Relaxed structures: GaAs/AlAs on GaAs0.5625P0.4375(001)

Each layer is strained to the substrate's lattice, and an alloy is one quasirandom cell.

Bulk GaAs, strained in its (001) plane (GaAs), relaxed in r2SCAN+rVV10:
{"group": "I-4m2", "cell": {"a": 3.929, "c": 5.731}, "sites": [["As", "2d", 0, 0.5, 0.75], ["Ga", "2a", 0, 0, 0]]}

Bulk AlAs, strained in its (001) plane (AlAs), relaxed in r2SCAN+rVV10:
{"group": "I-4m2", "cell": {"a": 3.929, "c": 5.768}, "sites": [["Al", "2a", 0, 0, 0], ["As", "2d", 0, 0.5, 0.75]]}

A superlattice of the two layers (6 Al, 12 As and 6 Ga atoms), relaxed in r2SCAN:
24
Lattice="3.9294 0 0 0 3.9294 0 0 0 34.4987" pbc="T T T"
Ga 0 0 0.708
As 1.965 0 2.142
Ga 1.965 1.965 3.576
As 0 1.965 5.01
Ga 0 0 6.444
As 1.965 0 7.878
Ga 1.965 1.965 9.313
As 0 1.965 10.747
Ga 0 0 12.181
As 1.965 0 13.614
Ga 1.965 1.965 15.048
As 0 1.965 16.487
Al 0 0 17.923
As 1.965 0 19.363
Al 1.965 1.965 20.804
As 0 1.965 22.245
Al 0 0 23.686
As 1.965 0 25.127
Al 1.965 1.965 26.568
As 0 1.965 28.009
Al 0 0 29.45
As 1.965 0 30.891
Al 1.965 1.965 32.332
As 0 1.965 33.768
